Relaxed structures from a DFT study of SiH2N(C(CH3)(NCH(CH3)2))(CH(CH3)2) adsorbed on Si-terminated NiSi2(111)

They can include metastable forms and reference structures, such as a clean host or a free molecule. Learned potentials proposed many of the starting structures, and made any amorphous part.

A slab (C8H19N2Ni48Si97), relaxed in rev-vdW-DF2 with the first 72 atoms held:
174
Lattice="13.3188 0 0 -6.6594 11.5344 0 0 0 30" pbc="T T F"
Si 2.22 0 6
Si 8.879 0 6
Si -1.11 1.922 6
Si 5.549 1.922 6
Si 2.22 3.845 6
Si 8.879 3.845 6
Si -1.11 5.767 6
Si 5.55 5.767 6
Si -4.44 7.69 6
Si 2.22 7.69 6
Si -1.11 9.612 6
Si 5.55 9.612 6
Ni 4.44 0 6.785
Ni 11.099 0 6.785
Ni 1.11 1.922 6.785
Ni 7.769 1.922 6.785
Ni -2.22 3.845 6.785
Ni 4.44 3.845 6.785
Ni 1.11 5.767 6.785
Ni 7.769 5.767 6.785
Ni -2.22 7.69 6.785
Ni 4.44 7.69 6.785
Ni -5.549 9.612 6.785
Ni 1.11 9.612 6.785
Si 0 0 7.57
Si 6.659 0 7.57
Si 3.33 1.922 7.57
Si 9.989 1.922 7.57
Si 0 3.845 7.57
Si 6.659 3.845 7.57
Si -3.33 5.767 7.57
Si 3.33 5.767 7.57
Si 0 7.69 7.57
Si 6.659 7.69 7.57
Si -3.33 9.612 7.57
Si 3.33 9.612 7.57
Si 4.44 0 9.139
Si 11.099 0 9.139
Si 1.11 1.922 9.139
Si 7.769 1.922 9.139
Si -2.22 3.845 9.139
Si 4.44 3.845 9.139
Si 1.11 5.767 9.139
Si 7.769 5.767 9.139
Si -2.22 7.69 9.139
Si 4.44 7.69 9.139
Si -5.549 9.612 9.139
Si 1.11 9.612 9.139
Ni 0 0 9.924
Ni 6.659 0 9.924
Ni 3.33 1.922 9.924
Ni 9.989 1.922 9.924
Ni 0 3.845 9.924
Ni 6.659 3.845 9.924
Ni -3.33 5.767 9.924
Ni 3.33 5.767 9.924
Ni 0 7.69 9.924
Ni 6.659 7.69 9.924
Ni -3.33 9.612 9.924
Ni 3.33 9.612 9.924
Si 2.22 0 10.709
Si 8.879 0 10.709
Si -1.11 1.922 10.709
Si 5.549 1.922 10.709
Si 2.22 3.845 10.709
Si 8.879 3.845 10.709
Si -1.11 5.767 10.709
Si 5.55 5.767 10.709
Si -4.44 7.69 10.709
Si 2.22 7.69 10.709
Si -1.11 9.612 10.709
Si 5.55 9.612 10.709
Si -0.002 0.01 12.271
Si 6.665 0.006 12.281
Si 3.332 1.931 12.28
Si 9.996 1.936 12.278
Si 0.007 3.857 12.275
Si 6.665 3.853 12.283
Si -3.319 5.783 12.276
Si 3.333 5.78 12.278
Si 0.004 7.7 12.276
Si 6.665 7.697 12.275
Si -3.329 9.62 12.278
Si 3.335 9.622 12.277
Ni 2.21 0.007 13.059
Ni 8.886 0.009 13.061
Ni -1.103 1.934 13.068
Ni 5.551 1.925 13.069
Ni 2.224 3.855 13.071
Ni 8.891 3.865 13.053
Ni -1.1 5.774 13.07
Ni 5.552 5.776 13.061
Ni -4.439 7.697 13.072
Ni 2.218 7.704 13.072
Ni -1.109 9.616 13.068
Ni 5.556 9.617 13.064
Si 4.431 0.002 13.831
Si 11.103 0.003 13.848
Si 7.778 1.94 13.825
Si 1.109 1.929 13.855
Si -2.219 3.853 13.854
Si 4.448 3.852 13.861
Si 1.113 5.774 13.858
Si 7.767 5.768 13.857
Si -2.219 7.69 13.857
Si 4.44 7.69 13.851
Si -5.549 9.615 13.854
Si 1.108 9.626 13.861
Si 2.207 0.003 15.435
Si 8.905 0.015 15.447
Si -1.111 1.933 15.447
Si 2.237 3.854 15.449
Si 8.9 3.86 15.444
Si 2.211 7.708 15.449
Si 5.553 9.614 15.438
Si 5.561 1.913 15.464
Si -1.099 5.78 15.452
Si 5.551 5.77 15.454
Si -4.439 7.69 15.45
Si -1.12 9.6 15.455
Ni 7.799 1.946 16.105
Ni -2.24 11.529 16.123
Ni 11.116 0.002 16.157
Ni 1.111 1.934 16.164
Ni 4.472 3.838 16.174
Ni -2.207 3.859 16.165
Ni 1.121 5.78 16.17
Ni 7.762 5.76 16.157
Ni -2.222 7.684 16.172
Ni 4.435 7.692 16.157
Ni -5.55 9.614 16.166
Ni 1.104 9.64 16.169
Si 0.002 0.006 16.894
Si 6.653 0.041 16.886
Si 3.329 1.924 16.887
Si 9.989 1.937 16.913
Si 0.004 3.857 16.893
Si 3.34 5.76 16.891
Si 9.98 5.771 16.901
Si 0.005 7.714 16.924
Si 6.658 7.689 16.882
Si -3.329 9.623 16.906
Si 3.33 9.612 16.884
Si 6.7 3.794 17.008
H 5.565 5.502 18.569
N 6.808 3.877 18.848
H 2.534 11.338 18.898
Si 6.209 0.868 19.033
H 5.079 1.832 18.963
C 6.037 5.021 19.445
C 7.698 3.176 19.615
H 7.626 6.529 19.572
N 7.593 1.851 19.749
H 4.272 3.779 19.745
H 9.79 3.474 19.784
H 8.855 4.947 19.979
H 1.401 10.565 20.048
C 2.247 11.26 19.957
H -0.739 11.408 20.115
C 8.872 3.889 20.234
C 6.804 6.122 20.178
C 4.919 4.455 20.321
H 6.099 6.946 20.363
C 8.616 1.102 20.546
H 9.553 1.671 20.492
H 3.101 10.818 20.492
H 4.297 5.275 20.711
H 5.334 3.901 21.18
H 7.19 5.791 21.154
H 8.944 3.767 21.325
C 8.159 1.017 22.005
H 7.239 0.42 22.087
H 7.963 2.011 22.43
H 8.939 0.53 22.608

A slab (C8H19N2Ni48Si97), relaxed in rev-vdW-DF2 with the first 72 atoms held:
174
Lattice="13.3188 0 0 -6.6594 11.5344 0 0 0 30" pbc="T T F"
Si 2.22 0 6
Si 8.879 0 6
Si -1.11 1.922 6
Si 5.549 1.922 6
Si 2.22 3.845 6
Si 8.879 3.845 6
Si -1.11 5.767 6
Si 5.55 5.767 6
Si -4.44 7.69 6
Si 2.22 7.69 6
Si -1.11 9.612 6
Si 5.55 9.612 6
Ni 4.44 0 6.785
Ni 11.099 0 6.785
Ni 1.11 1.922 6.785
Ni 7.769 1.922 6.785
Ni -2.22 3.845 6.785
Ni 4.44 3.845 6.785
Ni 1.11 5.767 6.785
Ni 7.769 5.767 6.785
Ni -2.22 7.69 6.785
Ni 4.44 7.69 6.785
Ni -5.549 9.612 6.785
Ni 1.11 9.612 6.785
Si 0 0 7.57
Si 6.659 0 7.57
Si 3.33 1.922 7.57
Si 9.989 1.922 7.57
Si 0 3.845 7.57
Si 6.659 3.845 7.57
Si -3.33 5.767 7.57
Si 3.33 5.767 7.57
Si 0 7.69 7.57
Si 6.659 7.69 7.57
Si -3.33 9.612 7.57
Si 3.33 9.612 7.57
Si 4.44 0 9.139
Si 11.099 0 9.139
Si 1.11 1.922 9.139
Si 7.769 1.922 9.139
Si -2.22 3.845 9.139
Si 4.44 3.845 9.139
Si 1.11 5.767 9.139
Si 7.769 5.767 9.139
Si -2.22 7.69 9.139
Si 4.44 7.69 9.139
Si -5.549 9.612 9.139
Si 1.11 9.612 9.139
Ni 0 0 9.924
Ni 6.659 0 9.924
Ni 3.33 1.922 9.924
Ni 9.989 1.922 9.924
Ni 0 3.845 9.924
Ni 6.659 3.845 9.924
Ni -3.33 5.767 9.924
Ni 3.33 5.767 9.924
Ni 0 7.69 9.924
Ni 6.659 7.69 9.924
Ni -3.33 9.612 9.924
Ni 3.33 9.612 9.924
Si 2.22 0 10.709
Si 8.879 0 10.709
Si -1.11 1.922 10.709
Si 5.549 1.922 10.709
Si 2.22 3.845 10.709
Si 8.879 3.845 10.709
Si -1.11 5.767 10.709
Si 5.55 5.767 10.709
Si -4.44 7.69 10.709
Si 2.22 7.69 10.709
Si -1.11 9.612 10.709
Si 5.55 9.612 10.709
Si 0.009 0.012 12.276
Si 6.666 0.005 12.276
Si 3.329 1.924 12.281
Si 9.994 1.932 12.27
Si 6.665 3.847 12.273
Si 0 3.866 12.277
Si -3.33 5.783 12.282
Si 3.334 5.774 12.27
Si 0.002 7.701 12.275
Si 6.667 7.698 12.276
Si -3.331 9.618 12.278
Si 3.351 9.621 12.283
Ni 8.888 0.005 13.061
Ni -1.109 1.942 13.057
Ni 5.553 1.925 13.063
Ni 8.883 3.847 13.064
Ni 2.221 3.854 13.061
Ni -1.117 5.788 13.08
Ni 5.553 5.767 13.057
Ni -4.444 7.702 13.082
Ni 2.226 7.696 13.054
Ni -1.108 9.618 13.059
Ni 5.583 9.621 13.093
Ni -4.442 11.532 13.085
Si 11.106 0.008 13.837
Si 1.11 1.924 13.844
Si 7.773 1.923 13.848
Si 4.438 3.842 13.843
Si 1.109 5.774 13.843
Si 7.774 5.77 13.842
Si 4.443 7.692 13.828
Si 1.107 9.613 13.844
Si -2.221 3.857 13.856
Si -2.229 7.712 13.885
Si -5.525 9.615 13.948
Si -2.219 11.531 13.857
Si 5.55 1.927 15.436
Si -1.118 1.952 15.423
Si 2.225 3.85 15.441
Si 8.89 3.851 15.444
Si 5.54 5.75 15.419
Si 2.238 7.702 15.427
Si -1.106 9.619 15.448
Si 2.24 11.533 15.437
Si 2.232 0.008 15.479
Si -1.127 5.801 15.458
Si 8.871 7.693 15.473
Si 5.597 9.616 15.467
Ni 11.114 0.004 16.135
Ni 1.11 1.933 16.145
Ni 1.115 5.777 16.144
Ni 7.77 5.759 16.141
Ni 4.451 7.7 16.122
Ni 1.113 9.615 16.149
Ni 4.447 0.003 16.159
Ni 7.781 1.924 16.154
Ni 4.441 3.844 16.157
Ni -2.216 3.868 16.171
Ni -2.245 7.737 16.206
Ni -5.469 9.629 16.362
Si 6.668 0.009 16.85
Si -0.019 0.057 16.884
Si 3.342 1.929 16.913
Si 10.002 1.925 16.899
Si 6.667 3.842 16.883
Si 0.008 3.859 16.882
Si -3.332 5.788 16.935
Si 3.338 5.783 16.891
Si 6.623 7.612 16.905
Si 0.016 7.686 16.859
Si 3.331 9.617 16.917
Si -3.259 9.67 17.152
H -1.195 9.002 18.495
Si 7.509 9.342 18.611
N -2.938 9.929 19.016
H 6.108 9.488 19.128
H 8.208 8.193 19.285
H 1.673 1.856 19.377
C -1.627 9.355 19.447
H 13.153 0.133 19.562
N -5.033 10.7 19.621
H -0.62 11.303 19.601
H -2.487 7.384 19.756
H 0.424 9.886 19.781
C -3.725 10.614 19.869
C -0.565 10.295 20.037
C 0.687 0.129 20.265
C 1.174 1.579 20.317
C -1.851 8.103 20.293
H 0.298 2.236 20.429
H -0.884 7.62 20.502
H 4.192 0.529 20.852
H -0.613 10.377 21.131
C -3.145 11.236 21.109
H 1.853 1.79 21.153
H -2.331 8.338 21.256
H 6.406 10.127 21.491
C 6.799 11.147 21.6
H -2.567 10.49 21.665
H 2.732 0.074 21.767
H 12.634 0.263 21.928
H -5.761 11.14 22.396

A slab (C8H19N2Ni48Si97), relaxed in rev-vdW-DF2 with the first 72 atoms held:
174
Lattice="13.3188 0 0 -6.6594 11.5344 0 0 0 30" pbc="T T F"
Si 2.22 0 6
Si 8.879 0 6
Si -1.11 1.922 6
Si 5.549 1.922 6
Si 2.22 3.845 6
Si 8.879 3.845 6
Si -1.11 5.767 6
Si 5.55 5.767 6
Si -4.44 7.69 6
Si 2.22 7.69 6
Si -1.11 9.612 6
Si 5.55 9.612 6
Ni 4.44 0 6.785
Ni 11.099 0 6.785
Ni 1.11 1.922 6.785
Ni 7.769 1.922 6.785
Ni -2.22 3.845 6.785
Ni 4.44 3.845 6.785
Ni 1.11 5.767 6.785
Ni 7.769 5.767 6.785
Ni -2.22 7.69 6.785
Ni 4.44 7.69 6.785
Ni -5.549 9.612 6.785
Ni 1.11 9.612 6.785
Si 0 0 7.57
Si 6.659 0 7.57
Si 3.33 1.922 7.57
Si 9.989 1.922 7.57
Si 0 3.845 7.57
Si 6.659 3.845 7.57
Si -3.33 5.767 7.57
Si 3.33 5.767 7.57
Si 0 7.69 7.57
Si 6.659 7.69 7.57
Si -3.33 9.612 7.57
Si 3.33 9.612 7.57
Si 4.44 0 9.139
Si 11.099 0 9.139
Si 1.11 1.922 9.139
Si 7.769 1.922 9.139
Si -2.22 3.845 9.139
Si 4.44 3.845 9.139
Si 1.11 5.767 9.139
Si 7.769 5.767 9.139
Si -2.22 7.69 9.139
Si 4.44 7.69 9.139
Si -5.549 9.612 9.139
Si 1.11 9.612 9.139
Ni 0 0 9.924
Ni 6.659 0 9.924
Ni 3.33 1.922 9.924
Ni 9.989 1.922 9.924
Ni 0 3.845 9.924
Ni 6.659 3.845 9.924
Ni -3.33 5.767 9.924
Ni 3.33 5.767 9.924
Ni 0 7.69 9.924
Ni 6.659 7.69 9.924
Ni -3.33 9.612 9.924
Ni 3.33 9.612 9.924
Si 2.22 0 10.709
Si 8.879 0 10.709
Si -1.11 1.922 10.709
Si 5.549 1.922 10.709
Si 2.22 3.845 10.709
Si 8.879 3.845 10.709
Si -1.11 5.767 10.709
Si 5.55 5.767 10.709
Si -4.44 7.69 10.709
Si 2.22 7.69 10.709
Si -1.11 9.612 10.709
Si 5.55 9.612 10.709
Si 0.006 0.009 12.282
Si 6.668 0.013 12.277
Si 3.338 1.935 12.28
Si 9.997 1.931 12.275
Si 0.005 3.858 12.278
Si 6.669 3.862 12.272
Si -3.324 5.778 12.278
Si 3.334 5.776 12.276
Si 0.006 7.701 12.276
Si 6.662 7.7 12.279
Si -3.322 9.62 12.281
Si 3.329 9.62 12.275
Ni 2.231 0.009 13.066
Ni 8.887 0.01 13.072
Ni -1.105 1.933 13.061
Ni 5.563 1.942 13.058
Ni 2.223 3.853 13.071
Ni 8.886 3.851 13.064
Ni -1.106 5.783 13.073
Ni 5.55 5.776 13.068
Ni -4.436 7.696 13.062
Ni 2.223 7.693 13.069
Ni -1.1 9.621 13.065
Ni 5.541 9.619 13.056
Si 4.451 0.014 13.826
Si 7.772 5.771 13.849
Si 7.761 9.62 13.828
Si 11.109 0.008 13.86
Si 1.108 1.923 13.86
Si 7.775 1.929 13.854
Si -2.213 3.849 13.852
Si 4.443 3.853 13.854
Si 1.112 5.772 13.858
Si -2.221 7.704 13.861
Si 4.44 7.697 13.855
Si 1.117 9.615 13.857
Si 5.567 1.942 15.434
Si 2.218 3.841 15.448
Si 8.892 3.852 15.439
Si 5.556 5.782 15.448
Si 5.538 9.611 15.449
Si 8.891 0.007 15.452
Si -1.1 1.93 15.453
Si -1.107 5.793 15.45
Si 2.219 7.694 15.451
Si 8.866 7.684 15.45
Si -1.08 9.622 15.452
Si -4.422 11.526 15.46
Ni 4.468 0.021 16.116
Ni 7.747 9.607 16.108
Ni 11.12 0.013 16.16
Ni 1.113 1.896 16.172
Ni 7.781 1.933 16.166
Ni -2.205 3.859 16.158
Ni 4.443 3.857 16.164
Ni 1.109 5.77 16.17
Ni 7.774 5.762 16.158
Ni -2.226 7.718 16.169
Ni 4.434 7.694 16.166
Ni 1.129 9.617 16.17
Si 6.663 0.013 16.904
Si 3.342 1.931 16.883
Si 10.003 1.932 16.882
Si 0.016 3.839 16.89
Si 6.667 3.855 16.893
Si -3.317 5.777 16.886
Si 3.331 5.777 16.892
Si -0.008 7.703 16.923
Si 6.66 7.706 16.918
Si -3.344 9.648 16.885
Si 3.344 9.631 16.905
Si -6.622 11.481 17.01
H -0.885 1.779 18.569
N 6.564 11.426 18.849
H 8.905 7.327 18.909
H 2.541 0.375 18.955
Si -3.843 10.45 19.031
C 12.617 1.13 19.446
H 10.519 0.503 19.574
C 6.733 10.307 19.618
H 1.256 2.039 19.744
H 5.44 8.637 19.8
N -5.382 9.742 19.752
C -4.193 7.546 19.964
H -3.169 7.938 20.04
H 4.621 10.181 19.983
H -2.835 10.213 20.113
C 11.281 1.013 20.18
C 5.533 9.645 20.242
C 0.348 1.818 20.321
H 10.917 2.036 20.365
H 9.093 6.591 20.508
H 7.121 7.957 20.51
C 8.081 8.487 20.555
H -0.053 2.766 20.71
H 11.375 0.515 21.156
H 0.621 1.182 21.179
H 5.605 9.53 21.334
C -4.928 8.848 22.01
H -3.954 9.351 22.086
H 7.626 9.512 22.438
H 8.429 7.932 22.617

A slab (C8H19N2Ni48Si97), relaxed in rev-vdW-DF2 with the first 72 atoms held:
174
Lattice="13.3188 0 0 -6.6594 11.5344 0 0 0 30" pbc="T T F"
Si 2.22 0 6
Si 8.879 0 6
Si -1.11 1.922 6
Si 5.549 1.922 6
Si 2.22 3.845 6
Si 8.879 3.845 6
Si -1.11 5.767 6
Si 5.55 5.767 6
Si -4.44 7.69 6
Si 2.22 7.69 6
Si -1.11 9.612 6
Si 5.55 9.612 6
Ni 4.44 0 6.785
Ni 11.099 0 6.785
Ni 1.11 1.922 6.785
Ni 7.769 1.922 6.785
Ni -2.22 3.845 6.785
Ni 4.44 3.845 6.785
Ni 1.11 5.767 6.785
Ni 7.769 5.767 6.785
Ni -2.22 7.69 6.785
Ni 4.44 7.69 6.785
Ni -5.549 9.612 6.785
Ni 1.11 9.612 6.785
Si 0 0 7.57
Si 6.659 0 7.57
Si 3.33 1.922 7.57
Si 9.989 1.922 7.57
Si 0 3.845 7.57
Si 6.659 3.845 7.57
Si -3.33 5.767 7.57
Si 3.33 5.767 7.57
Si 0 7.69 7.57
Si 6.659 7.69 7.57
Si -3.33 9.612 7.57
Si 3.33 9.612 7.57
Si 4.44 0 9.139
Si 11.099 0 9.139
Si 1.11 1.922 9.139
Si 7.769 1.922 9.139
Si -2.22 3.845 9.139
Si 4.44 3.845 9.139
Si 1.11 5.767 9.139
Si 7.769 5.767 9.139
Si -2.22 7.69 9.139
Si 4.44 7.69 9.139
Si -5.549 9.612 9.139
Si 1.11 9.612 9.139
Ni 0 0 9.924
Ni 6.659 0 9.924
Ni 3.33 1.922 9.924
Ni 9.989 1.922 9.924
Ni 0 3.845 9.924
Ni 6.659 3.845 9.924
Ni -3.33 5.767 9.924
Ni 3.33 5.767 9.924
Ni 0 7.69 9.924
Ni 6.659 7.69 9.924
Ni -3.33 9.612 9.924
Ni 3.33 9.612 9.924
Si 2.22 0 10.709
Si 8.879 0 10.709
Si -1.11 1.922 10.709
Si 5.549 1.922 10.709
Si 2.22 3.845 10.709
Si 8.879 3.845 10.709
Si -1.11 5.767 10.709
Si 5.55 5.767 10.709
Si -4.44 7.69 10.709
Si 2.22 7.69 10.709
Si -1.11 9.612 10.709
Si 5.55 9.612 10.709
Si 0.007 0.012 12.275
Si 6.665 0.008 12.283
Si 3.333 1.935 12.278
Si 10.001 1.938 12.276
Si 0.004 3.856 12.276
Si 6.665 3.852 12.275
Si -3.328 5.775 12.278
Si 3.336 5.778 12.277
Si 0.006 7.696 12.281
Si 6.659 7.699 12.271
Si -3.326 9.621 12.28
Si 3.337 9.625 12.278
Ni 2.225 0.01 13.072
Ni 8.892 0.02 13.053
Ni -1.099 1.93 13.07
Ni 5.552 1.931 13.061
Ni 2.219 3.859 13.072
Ni 8.881 3.853 13.071
Ni -1.109 5.772 13.067
Ni 5.556 5.772 13.063
Ni 2.227 7.699 13.061
Ni 8.87 7.697 13.06
Ni -1.108 9.614 13.07
Ni 5.557 9.623 13.068
Si -2.228 7.692 13.831
Si 4.444 7.693 13.848
Si 1.119 9.63 13.825
Si 4.449 0.007 13.863
Si 11.101 0.008 13.854
Si 1.114 1.93 13.858
Si 7.768 1.923 13.857
Si -2.219 3.845 13.857
Si 4.441 3.845 13.851
Si 1.108 5.781 13.861
Si 7.77 5.771 13.854
Si -5.549 9.618 13.855
Si 2.239 0.009 15.449
Si 8.901 0.015 15.444
Si 2.213 3.864 15.449
Si 5.554 5.769 15.438
Si 2.246 7.705 15.447
Si 8.868 7.692 15.435
Si 5.55 9.622 15.447
Si -1.098 1.935 15.452
Si 5.553 1.925 15.454
Si 8.882 3.845 15.45
Si -1.119 5.755 15.455
Si -1.097 9.602 15.465
Ni -2.239 7.685 16.124
Ni 1.142 9.636 16.105
Ni 11.113 0.015 16.165
Ni 1.123 1.935 16.17
Ni 7.763 1.916 16.156
Ni 4.436 3.847 16.157
Ni 11.099 3.839 16.172
Ni 1.105 5.795 16.169
Ni 7.771 5.769 16.166
Ni 4.458 7.691 16.156
Ni -5.547 9.623 16.164
Ni -2.185 11.527 16.176
Si 0.006 0.013 16.894
Si 3.342 1.915 16.892
Si 9.982 1.927 16.9
Si 6.66 3.844 16.881
Si 0.006 3.869 16.924
Si -3.327 5.778 16.906
Si 3.332 5.767 16.884
Si -0.006 7.731 16.887
Si 6.663 7.696 16.895
Si -3.329 9.613 16.888
Si 3.332 9.626 16.912
Si 0.044 11.483 17.009
H 5.58 1.662 18.569
N 6.821 0.036 18.848
H 2.544 7.495 18.895
Si -0.443 8.561 19.034
H -1.571 9.529 18.968
C 6.053 1.182 19.445
H 7.646 2.686 19.567
C 1.051 10.867 19.615
N 0.944 9.542 19.747
H -2.372 11.477 19.749
H 3.143 11.159 19.785
H 8.872 1.101 19.977
H 1.405 6.723 20.039
C 2.254 7.416 19.953
H -0.732 7.569 20.118
C 8.885 0.043 20.234
C 6.824 2.282 20.175
C 4.935 0.619 20.324
H 6.121 3.108 20.36
H 3.104 6.969 20.49
C 1.967 8.792 20.542
H 2.905 9.359 20.487
H 4.315 1.441 20.713
H 5.351 0.066 21.182
H 7.21 1.953 21.152
H 2.296 11.455 21.325
C 1.514 8.707 22.003
H 0.593 8.113 22.088
H 1.323 9.701 22.43
H 2.295 8.217 22.603
